Relaxed structures from a DFT study of an adlayer of Cp on Hf/N-terminated HfN(100)

They can include metastable forms and reference structures, such as a clean host or a free molecule. Learned potentials proposed many of the starting structures, and made any amorphous part.

A slab (C20H20Hf60N60), relaxed in rev-vdW-DF2 with the first 60 atoms held:
160
Lattice="13.205 0 0 -6.2141 11.6514 0 0 0 25" pbc="T T F"
N 0.01 0 6
Hf 8.166 0.388 6
N 3.117 0.777 6
Hf 11.273 1.165 6
N 6.224 1.554 6
Hf 1.175 1.942 6
N 9.331 2.33 6
Hf 4.282 2.719 6
N -0.767 3.107 6
Hf 7.389 3.495 6
N 2.34 3.884 6
Hf 10.496 4.272 6
N 5.447 4.661 6
Hf 0.398 5.049 6
N 8.554 5.437 6
Hf 3.505 5.826 6
N -1.544 6.214 6
Hf 6.613 6.603 6
N 1.563 6.991 6
Hf -3.485 7.379 6
N 4.671 7.768 6
Hf -0.378 8.156 6
N 7.778 8.544 6
Hf 2.729 8.933 6
N -2.32 9.321 6
Hf 5.836 9.71 6
N 0.787 10.098 6
Hf -4.262 10.486 6
N 3.894 10.875 6
Hf -1.155 11.263 6
Hf 0.01 0 8.265
N 8.166 0.388 8.265
Hf 3.117 0.777 8.265
N 11.273 1.165 8.265
Hf 6.224 1.554 8.265
N 1.175 1.942 8.265
Hf 9.331 2.33 8.265
N 4.282 2.719 8.265
Hf -0.767 3.107 8.265
N 7.389 3.495 8.265
Hf 2.34 3.884 8.265
N 10.496 4.272 8.265
Hf 5.447 4.661 8.265
N 0.398 5.049 8.265
Hf 8.554 5.437 8.265
N 3.505 5.826 8.265
Hf -1.544 6.214 8.265
N 6.613 6.603 8.265
Hf 1.563 6.991 8.265
N -3.485 7.379 8.265
Hf 4.671 7.768 8.265
N -0.378 8.156 8.265
Hf 7.778 8.544 8.265
N 2.729 8.933 8.265
Hf -2.32 9.321 8.265
N 5.836 9.71 8.265
Hf 0.787 10.098 8.265
N -4.262 10.486 8.265
Hf 3.894 10.875 8.265
N -1.155 11.263 8.265
Hf 8.16 0.392 10.541
Hf 11.279 1.161 10.542
Hf 1.167 1.94 10.546
Hf 4.289 2.723 10.491
Hf 7.385 3.497 10.529
Hf 10.501 4.272 10.482
Hf 0.4 5.05 10.54
Hf 3.51 5.824 10.531
Hf 6.613 6.602 10.542
Hf -3.49 7.38 10.531
Hf -0.38 8.154 10.54
Hf 2.724 8.933 10.482
Hf 5.84 9.708 10.529
Hf -4.269 10.482 10.492
Hf -1.147 11.265 10.546
N 3.117 0.777 10.596
N 6.225 1.56 10.599
N 9.331 2.33 10.596
N -0.765 3.107 10.589
N 2.341 3.883 10.598
N 5.451 4.662 10.588
N 8.556 5.436 10.594
N -1.546 6.215 10.594
N 1.566 6.989 10.594
N 4.669 7.769 10.594
N 7.774 8.543 10.588
N -2.322 9.322 10.598
N 0.785 10.098 10.589
N 3.894 10.874 10.596
N -6.205 11.645 10.599
N 10.502 4.266 12.641
N 2.722 8.938 12.641
N 4.274 2.72 12.673
N -4.255 10.485 12.676
Hf 3.117 0.777 12.758
Hf 6.201 1.566 12.796
Hf 9.35 2.345 12.768
Hf -0.781 3.114 12.772
N 7.407 3.5 12.78
Hf 2.358 3.869 12.762
Hf 5.447 4.655 12.8
N 0.415 5.056 12.846
Hf 8.579 5.427 12.77
N 3.505 5.828 12.8
Hf -1.548 6.192 12.78
Hf 1.567 7.013 12.781
N -3.486 7.376 12.801
Hf 4.645 7.777 12.769
N -0.396 8.149 12.845
Hf 7.778 8.549 12.801
Hf -2.339 9.335 12.762
N 5.817 9.705 12.778
Hf 0.801 10.09 12.771
Hf 3.875 10.86 12.767
Hf -6.181 11.638 12.797
N 8.16 0.408 12.852
N 11.279 1.145 12.852
N 1.177 1.941 12.866
N 6.612 6.602 12.885
N -1.157 11.263 12.866
C 5.521 3.897 15.308
C 2.286 7.753 15.348
C 7.686 9.298 15.306
C 5.694 2.468 15.355
C 10.867 3.149 15.436
C 9.528 3.62 15.405
C -1.474 4.273 15.404
C 9.56 5.042 15.353
C -2.276 5.448 15.35
C 3.657 8.153 15.354
H 6.886 8.566 15.443
C 1.488 8.931 15.402
C 3.694 9.575 15.408
C 2.357 10.052 15.437
C -5.691 10.728 15.356
C 4.419 1.888 15.542
H 6.646 1.956 15.527
C 4.135 4.16 15.468
H -0.392 4.257 15.546
H 6.32 4.63 15.45
H -1.919 6.464 15.548
H 1.924 6.739 15.547
C -4.134 9.034 15.473
H 0.406 8.952 15.543
H 6.561 11.239 15.525
H 11.174 2.112 15.576
C 3.453 2.925 15.588
H 8.633 3.02 15.576
H 3.689 5.147 15.575
H 8.71 5.701 15.56
H 4.504 7.49 15.56
H -3.689 8.046 15.579
H 4.591 10.171 15.579
C -3.452 10.268 15.6
H 2.055 11.089 15.578
C -4.417 11.306 15.553
H 1.975 0.713 15.726
H 4.24 0.829 15.713
H 2.389 2.811 15.799
H -2.389 10.382 15.817

A slab (C25H25Hf60N60), relaxed in rev-vdW-DF2 with the first 60 atoms held:
170
Lattice="13.205 0 0 -6.2141 11.6514 0 0 0 25" pbc="T T F"
N 0.01 0 6
Hf 8.166 0.388 6
N 3.117 0.777 6
Hf 11.273 1.165 6
N 6.224 1.554 6
Hf 1.175 1.942 6
N 9.331 2.33 6
Hf 4.282 2.719 6
N -0.767 3.107 6
Hf 7.389 3.495 6
N 2.34 3.884 6
Hf 10.496 4.272 6
N 5.447 4.661 6
Hf 0.398 5.049 6
N 8.554 5.437 6
Hf 3.505 5.826 6
N -1.544 6.214 6
Hf 6.613 6.603 6
N 1.563 6.991 6
Hf -3.485 7.379 6
N 4.671 7.768 6
Hf -0.378 8.156 6
N 7.778 8.544 6
Hf 2.729 8.933 6
N -2.32 9.321 6
Hf 5.836 9.71 6
N 0.787 10.098 6
Hf -4.262 10.486 6
N 3.894 10.875 6
Hf -1.155 11.263 6
Hf 0.01 0 8.265
N 8.166 0.388 8.265
Hf 3.117 0.777 8.265
N 11.273 1.165 8.265
Hf 6.224 1.554 8.265
N 1.175 1.942 8.265
Hf 9.331 2.33 8.265
N 4.282 2.719 8.265
Hf -0.767 3.107 8.265
N 7.389 3.495 8.265
Hf 2.34 3.884 8.265
N 10.496 4.272 8.265
Hf 5.447 4.661 8.265
N 0.398 5.049 8.265
Hf 8.554 5.437 8.265
N 3.505 5.826 8.265
Hf -1.544 6.214 8.265
N 6.613 6.603 8.265
Hf 1.563 6.991 8.265
N -3.485 7.379 8.265
Hf 4.671 7.768 8.265
N -0.378 8.156 8.265
Hf 7.778 8.544 8.265
N 2.729 8.933 8.265
Hf -2.32 9.321 8.265
N 5.836 9.71 8.265
Hf 0.787 10.098 8.265
N -4.262 10.486 8.265
Hf 3.894 10.875 8.265
N -1.155 11.263 8.265
Hf 8.159 0.396 10.538
Hf 11.269 1.167 10.472
Hf 1.176 1.937 10.51
Hf 4.285 2.711 10.515
Hf 7.388 3.493 10.501
Hf 10.5 4.277 10.529
Hf 0.4 5.053 10.542
Hf 3.504 5.819 10.533
Hf 6.601 6.606 10.54
Hf -3.48 7.391 10.489
Hf -0.375 8.153 10.53
Hf 2.73 8.92 10.506
Hf 5.832 9.697 10.542
Hf -4.253 10.492 10.536
Hf -1.162 11.27 10.542
N 3.117 0.782 10.601
N 6.225 1.558 10.607
N 9.333 2.336 10.6
N -0.766 3.108 10.59
N 2.34 3.876 10.603
N 5.446 4.653 10.594
N 8.554 5.442 10.606
N -1.544 6.219 10.601
N 1.564 6.985 10.588
N 4.665 7.761 10.605
N 7.778 8.547 10.601
N -2.313 9.326 10.59
N 0.788 10.099 10.604
N 3.889 10.872 10.599
N -6.205 11.648 10.595
N 11.269 1.161 12.622
N 1.144 1.929 12.718
N 4.271 2.708 12.703
N 7.43 3.511 12.717
N -3.491 7.383 12.664
N 2.732 8.94 12.72
Hf 13.169 0.004 12.764
N 8.158 0.391 12.843
Hf 3.119 0.784 12.844
Hf 6.244 1.582 12.833
Hf 9.35 2.319 12.787
Hf -0.805 3.092 12.783
Hf 2.329 3.854 12.796
N 10.49 4.289 12.814
Hf 5.471 4.659 12.809
Hf 8.558 5.447 12.766
N 3.51 5.775 12.783
Hf -1.563 6.236 12.787
N 6.607 6.606 12.847
Hf 1.572 6.989 12.826
Hf 4.644 7.779 12.807
N -0.363 8.162 12.783
Hf 7.796 8.537 12.774
Hf -2.328 9.312 12.806
N 5.835 9.7 12.85
Hf 0.805 10.088 12.76
N -4.271 10.507 12.821
Hf 3.901 10.89 12.774
N 0.386 5.037 12.874
N -1.15 11.274 12.87
H 2.01 0.523 14.879
H 1.284 3.102 14.888
C 5.485 3.8 15.149
H 4.409 3.979 15.094
C 6.052 2.474 15.246
C 10.201 0.88 15.322
C 2.641 1.333 15.282
H 5.435 1.57 15.313
C 10.566 2.248 15.275
C -1.217 2.33 15.302
C 1.866 7.241 15.303
C -2.003 7.376 15.343
C -2.52 8.717 15.278
C 11.389 0.106 15.39
H 9.186 0.5 15.388
C 12.49 0.993 15.384
C 2.187 2.719 15.371
H 9.888 3.093 15.397
H 3.855 6.211 15.406
C 3.296 7.144 15.391
C -3.939 8.624 15.435
H 1.199 6.388 15.473
C -3.091 6.494 15.507
H -0.95 7.12 15.468
H -1.935 9.619 15.489
H -0.657 3.222 15.598
C 6.444 4.713 15.633
C 8.918 7.264 15.558
C 1.531 8.611 15.587
H -4.606 9.475 15.589
H 5.235 10.685 15.556
H 0.306 0.74 15.667
H 10.199 5.42 15.668
C 3.815 8.424 15.659
H 0.52 8.993 15.747
C 7.334 2.62 15.821
H 6.275 5.781 15.762
H 7.922 6.884 15.764
C 2.717 9.324 15.794
H 4.86 8.639 15.887
C 7.595 3.989 16.022
H 7.976 1.805 16.14
H 2.78 10.362 16.105
C 3.397 1.083 16.463
H 8.478 4.41 16.497
C 2.702 3.254 16.565
H 3.845 0.127 16.733
H 2.554 4.275 16.92
C 3.456 2.257 17.222
H 4.013 2.39 18.148

A slab (C25H25Hf60N60), relaxed in rev-vdW-DF2 with the first 60 atoms held:
170
Lattice="13.205 0 0 -6.2141 11.6514 0 0 0 25" pbc="T T F"
N 0.01 0 6
Hf 8.166 0.388 6
N 3.117 0.777 6
Hf 11.273 1.165 6
N 6.224 1.554 6
Hf 1.175 1.942 6
N 9.331 2.33 6
Hf 4.282 2.719 6
N -0.767 3.107 6
Hf 7.389 3.495 6
N 2.34 3.884 6
Hf 10.496 4.272 6
N 5.447 4.661 6
Hf 0.398 5.049 6
N 8.554 5.437 6
Hf 3.505 5.826 6
N -1.544 6.214 6
Hf 6.613 6.603 6
N 1.563 6.991 6
Hf -3.485 7.379 6
N 4.671 7.768 6
Hf -0.378 8.156 6
N 7.778 8.544 6
Hf 2.729 8.933 6
N -2.32 9.321 6
Hf 5.836 9.71 6
N 0.787 10.098 6
Hf -4.262 10.486 6
N 3.894 10.875 6
Hf -1.155 11.263 6
Hf 0.01 0 8.265
N 8.166 0.388 8.265
Hf 3.117 0.777 8.265
N 11.273 1.165 8.265
Hf 6.224 1.554 8.265
N 1.175 1.942 8.265
Hf 9.331 2.33 8.265
N 4.282 2.719 8.265
Hf -0.767 3.107 8.265
N 7.389 3.495 8.265
Hf 2.34 3.884 8.265
N 10.496 4.272 8.265
Hf 5.447 4.661 8.265
N 0.398 5.049 8.265
Hf 8.554 5.437 8.265
N 3.505 5.826 8.265
Hf -1.544 6.214 8.265
N 6.613 6.603 8.265
Hf 1.563 6.991 8.265
N -3.485 7.379 8.265
Hf 4.671 7.768 8.265
N -0.378 8.156 8.265
Hf 7.778 8.544 8.265
N 2.729 8.933 8.265
Hf -2.32 9.321 8.265
N 5.836 9.71 8.265
Hf 0.787 10.098 8.265
N -4.262 10.486 8.265
Hf 3.894 10.875 8.265
N -1.155 11.263 8.265
Hf 8.165 0.392 10.51
Hf 11.277 1.164 10.472
Hf 1.182 1.935 10.538
Hf 4.288 2.712 10.542
Hf 7.38 3.49 10.536
Hf 10.499 4.284 10.542
Hf 0.397 5.061 10.506
Hf 3.502 5.828 10.53
Hf 6.607 6.59 10.49
Hf -3.474 7.376 10.54
Hf -0.376 8.163 10.533
Hf 2.727 8.929 10.542
Hf 5.832 9.705 10.529
Hf -4.261 10.489 10.501
Hf -1.157 11.27 10.515
N 3.116 0.772 10.607
N 6.224 1.548 10.601
N 9.332 2.334 10.596
N -0.762 3.109 10.599
N 2.339 3.883 10.604
N 5.44 4.656 10.59
N 8.554 5.434 10.601
N -1.538 6.221 10.605
N 1.564 6.996 10.588
N 4.671 7.763 10.601
N 7.778 8.54 10.606
N -2.319 9.329 10.594
N 0.787 10.106 10.603
N 3.893 10.873 10.59
N -6.206 11.646 10.6
N 11.277 1.169 12.622
N 8.197 0.401 12.717
N 0.395 5.042 12.721
N 6.618 6.599 12.665
N -4.303 10.471 12.714
N -1.146 11.273 12.703
Hf 13.196 0.011 12.787
Hf 3.097 0.748 12.833
Hf 6.221 1.545 12.84
N 1.183 1.939 12.843
Hf 9.376 2.327 12.765
Hf -0.775 3.091 12.774
N 7.398 3.474 12.823
Hf 2.322 3.894 12.761
N 10.497 4.282 12.849
Hf 5.455 4.669 12.807
Hf 8.536 5.444 12.774
N 3.49 5.82 12.782
Hf -1.517 6.203 12.806
Hf 1.555 6.992 12.826
N -3.48 7.375 12.846
Hf 4.691 7.746 12.786
N -0.383 8.206 12.784
Hf 7.775 8.537 12.767
Hf -2.344 9.323 12.807
N 5.843 9.694 12.816
Hf 0.798 10.127 12.801
Hf 3.933 10.89 12.782
N 4.277 2.708 12.87
N 2.741 8.945 12.873
H 7.32 1.772 14.878
H 1.858 10.855 14.875
H -1.289 10.03 15.091
C -2.366 10.2 15.148
C 10.543 0.019 15.304
C 11.965 0.094 15.28
H 3.873 0.777 15.333
C 6.702 0.955 15.286
C 12.337 1.46 15.321
C 5.671 5.243 15.279
C 5.124 6.571 15.348
C 1.275 6.737 15.303
C -2.948 11.519 15.252
C 10.046 1.358 15.379
H 0.148 1.836 15.387
C 11.152 2.24 15.384
C 7.089 5.369 15.432
C -0.154 6.843 15.395
H -0.707 7.779 15.409
H 6.423 10.897 15.404
C 0.945 11.221 15.354
H 11.096 3.314 15.545
H 5.108 4.327 15.492
H 4.066 6.804 15.467
C 6.19 7.479 15.511
H 1.948 7.585 15.472
H 7.776 4.534 15.587
C 1.602 5.364 15.586
C 7.404 6.737 15.56
C -3.32 9.271 15.607
H 3.765 10.782 15.603
H 9.027 1.617 15.662
H 2.61 4.975 15.745
C -0.681 5.566 15.664
H -3.141 8.203 15.726
H 6.08 8.55 15.674
C 0.412 4.66 15.796
H 8.392 7.139 15.766
C -4.235 11.353 15.81
H -1.726 5.358 15.895
C -4.485 9.979 15.99
H 1.327 0.506 16.134
H 0.343 3.622 16.108
C 5.951 1.189 16.471
H 7.837 9.544 16.452
C 0.441 10.672 16.549
H 5.499 2.14 16.753
H 0.596 9.648 16.893
C 5.901 0.006 17.219
H -0.865 11.514 18.147

A slab (C25H25Hf60N60), relaxed in rev-vdW-DF2 with the first 60 atoms held:
170
Lattice="13.205 0 0 -6.2141 11.6514 0 0 0 25" pbc="T T F"
N 0.01 0 6
Hf 8.166 0.388 6
N 3.117 0.777 6
Hf 11.273 1.165 6
N 6.224 1.554 6
Hf 1.175 1.942 6
N 9.331 2.33 6
Hf 4.282 2.719 6
N -0.767 3.107 6
Hf 7.389 3.495 6
N 2.34 3.884 6
Hf 10.496 4.272 6
N 5.447 4.661 6
Hf 0.398 5.049 6
N 8.554 5.437 6
Hf 3.505 5.826 6
N -1.544 6.214 6
Hf 6.613 6.603 6
N 1.563 6.991 6
Hf -3.485 7.379 6
N 4.671 7.768 6
Hf -0.378 8.156 6
N 7.778 8.544 6
Hf 2.729 8.933 6
N -2.32 9.321 6
Hf 5.836 9.71 6
N 0.787 10.098 6
Hf -4.262 10.486 6
N 3.894 10.875 6
Hf -1.155 11.263 6
Hf 0.01 0 8.265
N 8.166 0.388 8.265
Hf 3.117 0.777 8.265
N 11.273 1.165 8.265
Hf 6.224 1.554 8.265
N 1.175 1.942 8.265
Hf 9.331 2.33 8.265
N 4.282 2.719 8.265
Hf -0.767 3.107 8.265
N 7.389 3.495 8.265
Hf 2.34 3.884 8.265
N 10.496 4.272 8.265
Hf 5.447 4.661 8.265
N 0.398 5.049 8.265
Hf 8.554 5.437 8.265
N 3.505 5.826 8.265
Hf -1.544 6.214 8.265
N 6.613 6.603 8.265
Hf 1.563 6.991 8.265
N -3.485 7.379 8.265
Hf 4.671 7.768 8.265
N -0.378 8.156 8.265
Hf 7.778 8.544 8.265
N 2.729 8.933 8.265
Hf -2.32 9.321 8.265
N 5.836 9.71 8.265
Hf 0.787 10.098 8.265
N -4.262 10.486 8.265
Hf 3.894 10.875 8.265
N -1.155 11.263 8.265
Hf 8.159 0.396 10.539
Hf 11.269 1.167 10.472
Hf 1.176 1.936 10.511
Hf 4.285 2.709 10.515
Hf 7.388 3.493 10.502
Hf 10.5 4.277 10.529
Hf 0.398 5.053 10.542
Hf 3.505 5.82 10.533
Hf 6.6 6.605 10.539
Hf -3.479 7.391 10.489
Hf -0.375 8.153 10.53
Hf 2.73 8.92 10.506
Hf 5.832 9.697 10.543
Hf -4.252 10.492 10.535
Hf -1.162 11.271 10.542
N 3.117 0.781 10.601
N 6.225 1.558 10.607
N 9.333 2.336 10.6
N -0.766 3.108 10.59
N 2.34 3.876 10.601
N 5.445 4.652 10.594
N 8.554 5.442 10.606
N -1.544 6.219 10.6
N 1.564 6.985 10.588
N 4.665 7.761 10.604
N 7.778 8.547 10.602
N -2.313 9.325 10.59
N 0.788 10.099 10.604
N 3.889 10.873 10.599
N -6.205 11.647 10.595
N 11.27 1.161 12.623
N 1.145 1.93 12.723
N 4.269 2.707 12.706
N 7.431 3.512 12.72
N -3.491 7.383 12.663
N 2.732 8.94 12.72
Hf 13.169 0.004 12.762
N 8.158 0.392 12.844
Hf 6.244 1.582 12.833
Hf 9.351 2.319 12.787
Hf -0.803 3.093 12.785
Hf 2.329 3.854 12.784
N 10.491 4.289 12.812
Hf 5.47 4.66 12.811
Hf 8.558 5.447 12.766
N 3.51 5.775 12.782
Hf -1.562 6.235 12.788
N 6.607 6.605 12.848
Hf 1.572 6.989 12.826
Hf 4.644 7.778 12.807
N -0.362 8.162 12.782
Hf 7.795 8.537 12.772
Hf -2.328 9.31 12.805
Hf 0.806 10.088 12.759
N -4.271 10.504 12.818
Hf 3.901 10.89 12.775
Hf 3.119 0.782 12.853
N 0.386 5.037 12.874
N 5.835 9.701 12.851
N -1.15 11.273 12.869
H 2.002 0.461 14.886
H 1.323 3.06 14.918
H 4.401 4.009 15.103
C 6.029 2.487 15.241
C 5.476 3.821 15.152
C 10.195 0.889 15.325
C 2.652 1.259 15.282
H 5.401 1.59 15.294
C -1.227 2.344 15.299
C 10.555 2.258 15.273
C 1.879 7.234 15.301
C -2.003 7.339 15.335
C -2.494 8.689 15.277
C 11.386 0.119 15.395
H 9.181 0.507 15.392
C 12.484 1.009 15.387
C 2.204 2.643 15.413
H 9.874 3.099 15.394
H 3.879 6.226 15.406
C 3.31 7.153 15.389
C -3.914 8.624 15.437
H 1.221 6.375 15.473
C -3.107 6.477 15.5
H -0.954 7.063 15.464
H -1.891 9.58 15.485
H -0.668 3.238 15.592
C 8.918 7.27 15.556
C 1.529 8.601 15.587
H -4.565 9.487 15.593
H 5.235 10.698 15.564
H 0.301 0.76 15.666
C 6.441 4.719 15.655
H 10.162 5.402 15.659
C 3.815 8.437 15.66
H 0.515 8.972 15.747
C 7.307 2.614 15.827
H 6.283 5.787 15.795
H 7.914 6.908 15.763
C 2.708 9.326 15.794
H 4.858 8.663 15.887
C 7.58 3.978 16.045
H 7.94 1.789 16.139
H 2.76 10.365 16.106
C 3.421 0.979 16.454
H 8.465 4.386 16.53
C 2.74 3.152 16.605
H 3.864 0.014 16.701
H 2.605 4.167 16.98
C 3.496 2.135 17.234
H 4.063 2.246 18.157

A slab (C25H25Hf60N60), relaxed in rev-vdW-DF2 with the first 60 atoms held:
170
Lattice="13.205 0 0 -6.2141 11.6514 0 0 0 25" pbc="T T F"
N 0.01 0 6
Hf 8.166 0.388 6
N 3.117 0.777 6
Hf 11.273 1.165 6
N 6.224 1.554 6
Hf 1.175 1.942 6
N 9.331 2.33 6
Hf 4.282 2.719 6
N -0.767 3.107 6
Hf 7.389 3.495 6
N 2.34 3.884 6
Hf 10.496 4.272 6
N 5.447 4.661 6
Hf 0.398 5.049 6
N 8.554 5.437 6
Hf 3.505 5.826 6
N -1.544 6.214 6
Hf 6.613 6.603 6
N 1.563 6.991 6
Hf -3.485 7.379 6
N 4.671 7.768 6
Hf -0.378 8.156 6
N 7.778 8.544 6
Hf 2.729 8.933 6
N -2.32 9.321 6
Hf 5.836 9.71 6
N 0.787 10.098 6
Hf -4.262 10.486 6
N 3.894 10.875 6
Hf -1.155 11.263 6
Hf 0.01 0 8.265
N 8.166 0.388 8.265
Hf 3.117 0.777 8.265
N 11.273 1.165 8.265
Hf 6.224 1.554 8.265
N 1.175 1.942 8.265
Hf 9.331 2.33 8.265
N 4.282 2.719 8.265
Hf -0.767 3.107 8.265
N 7.389 3.495 8.265
Hf 2.34 3.884 8.265
N 10.496 4.272 8.265
Hf 5.447 4.661 8.265
N 0.398 5.049 8.265
Hf 8.554 5.437 8.265
N 3.505 5.826 8.265
Hf -1.544 6.214 8.265
N 6.613 6.603 8.265
Hf 1.563 6.991 8.265
N -3.485 7.379 8.265
Hf 4.671 7.768 8.265
N -0.378 8.156 8.265
Hf 7.778 8.544 8.265
N 2.729 8.933 8.265
Hf -2.32 9.321 8.265
N 5.836 9.71 8.265
Hf 0.787 10.098 8.265
N -4.262 10.486 8.265
Hf 3.894 10.875 8.265
N -1.155 11.263 8.265
Hf 8.165 0.395 10.511
Hf 11.277 1.163 10.472
Hf 1.183 1.934 10.539
Hf 4.289 2.711 10.542
Hf 7.38 3.489 10.535
Hf 10.5 4.285 10.543
Hf 0.397 5.061 10.506
Hf 3.502 5.829 10.53
Hf 6.606 6.591 10.489
Hf -3.473 7.377 10.539
Hf -0.378 8.162 10.533
Hf 2.729 8.928 10.541
Hf 5.832 9.705 10.529
Hf -4.261 10.489 10.502
Hf -1.158 11.273 10.515
N 3.116 0.772 10.607
N 6.224 1.549 10.601
N 9.332 2.335 10.595
N -0.762 3.109 10.599
N 2.339 3.883 10.604
N 5.44 4.656 10.59
N 8.554 5.434 10.602
N -1.538 6.22 10.604
N 1.563 6.997 10.588
N 4.671 7.763 10.6
N 7.778 8.54 10.606
N -2.318 9.329 10.594
N 0.787 10.106 10.601
N 3.893 10.874 10.59
N -6.206 11.645 10.6
N 11.277 1.169 12.623
N 8.196 0.401 12.723
N 0.396 5.042 12.721
N 6.619 6.598 12.663
N -4.304 10.47 12.721
N -1.141 11.275 12.706
Hf 13.196 0.011 12.787
Hf 3.098 0.748 12.833
N 1.183 1.939 12.844
Hf 9.377 2.327 12.762
Hf -0.774 3.091 12.774
N 7.398 3.478 12.818
Hf 2.322 3.894 12.76
Hf 5.455 4.671 12.805
Hf 8.537 5.445 12.773
N 3.489 5.82 12.782
Hf -1.517 6.203 12.807
Hf 1.555 6.992 12.826
N -3.48 7.377 12.848
Hf 4.689 7.746 12.787
N -0.382 8.207 12.782
Hf 7.774 8.534 12.766
Hf -2.343 9.322 12.811
N 5.841 9.693 12.812
Hf 0.799 10.127 12.784
Hf 3.931 10.889 12.785
Hf 6.222 1.548 12.853
N 4.277 2.709 12.869
N 10.497 4.281 12.851
N 2.741 8.945 12.874
H 7.34 1.872 14.886
H 1.805 10.924 14.917
H -1.274 9.97 15.103
C -2.348 10.159 15.152
C -2.898 11.495 15.24
C 11.993 0.075 15.273
H 3.947 0.739 15.291
C 6.69 1.074 15.283
C 12.352 1.444 15.324
C 5.619 5.296 15.278
C 5.139 6.65 15.335
C 1.25 6.751 15.302
C 4.356 11.64 15.299
C 10.063 1.323 15.387
H 0.161 1.827 15.392
C 11.161 2.213 15.395
C 7.039 5.349 15.436
C -0.181 6.833 15.39
H -0.75 7.76 15.407
H 6.461 10.886 15.395
C 0.924 11.341 15.414
H 5.009 4.41 15.485
H 4.093 6.934 15.467
C 6.251 7.503 15.499
H 1.909 7.61 15.472
H 11.096 3.286 15.563
H 7.683 4.481 15.591
C 1.6 5.385 15.588
C 7.425 6.7 15.554
H 3.798 10.745 15.593
H 9.041 1.571 15.665
H 2.614 5.014 15.748
C -0.686 5.549 15.662
H 6.196 8.579 15.657
C -3.314 9.265 15.659
C 0.421 4.66 15.797
H 8.431 7.054 15.76
H -3.158 8.196 15.799
C -4.175 11.372 15.829
H -1.729 5.323 15.889
H 1.408 0.547 16.14
H 0.368 3.622 16.108
C -4.45 10.008 16.05
C 5.923 1.353 16.455
H 7.87 9.604 16.539
C 0.389 10.832 16.605
H 5.479 2.319 16.702
H 0.523 9.817 16.98
C 5.847 0.197 17.235
H 5.28 0.086 18.158
